Relaxed crystal structures

Zr5Pb3 (P63/mcm), relaxed in PBE:
{"group": "P6_3/mcm", "cell": {"a": 8.657, "c": 5.875}, "sites": [["Zr", "4d", "1/3", "2/3", 0], ["Zr", "6g", 0.246, 0, 0.25], ["Pb", "6g", 0.6091, 0, 0.25]]}

Hf5Si3 (P63/mcm), relaxed in PBE:
{"group": "P6_3/mcm", "cell": {"a": 7.888, "c": 5.514}, "sites": [["Hf", "4d", "1/3", "2/3", 0], ["Hf", "6g", 0.2525, 0, 0.25], ["Si", "6g", 0.6092, 0, 0.25]]}

Hf3Ta2Si3 (P63/mcm), relaxed in PBE:
{"group": "P6_3/mcm", "cell": {"a": 7.777, "c": 5.359}, "sites": [["Ta", "4d", "1/3", "2/3", 0], ["Hf", "6g", 0.2526, 0, 0.25], ["Si", "6g", 0.6057, 0, 0.25]]}

Hf3W2Si3 (P63/mcm), relaxed in PBE:
{"group": "P6_3/mcm", "cell": {"a": 7.678, "c": 5.243}, "sites": [["W", "4d", "1/3", "2/3", 0], ["Hf", "6g", 0.2494, 0, 0.25], ["Si", "6g", 0.6019, 0, 0.25]]}

Ta3W2Al3 (P63/mcm), relaxed in PBE:
{"group": "P6_3/mcm", "cell": {"a": 7.698, "c": 5.164}, "sites": [["W", "4d", "1/3", "2/3", 0], ["Ta", "6g", 0.2332, 0, 0.25], ["Al", "6g", 0.5939, 0, 0.25]]}

Hf5Os3 (P63/mcm), relaxed in PBE:
{"group": "P6_3/mcm", "cell": {"a": 7.886, "c": 5.646}, "sites": [["Hf", "4d", "1/3", "2/3", 0], ["Hf", "6g", 0.2361, 0, 0.25], ["Os", "6g", 0.5978, 0, 0.25]]}

Hf3Ta2Ir3 (P63/mcm), relaxed in PBE:
{"group": "P6_3/mcm", "cell": {"a": 8.007, "c": 5.295}, "sites": [["Ta", "4d", "1/3", "2/3", 0], ["Hf", "6g", 0.2446, 0, 0.25], ["Ir", "6g", 0.5955, 0, 0.25]]}

Hf3Mo2Ir3 (P63/mcm), relaxed in PBE:
{"group": "P6_3/mcm", "cell": {"a": 7.968, "c": 5.152}, "sites": [["Mo", "4d", "1/3", "2/3", 0], ["Hf", "6g", 0.2448, 0, 0.25], ["Ir", "6g", 0.5952, 0, 0.25]]}

Hf3Nb2Si3 (P63/mcm), relaxed in PBE:
{"group": "P6_3/mcm", "cell": {"a": 7.795, "c": 5.352}, "sites": [["Nb", "4d", "1/3", "2/3", 0], ["Hf", "6g", 0.2524, 0, 0.25], ["Si", "6g", 0.6061, 0, 0.25]]}
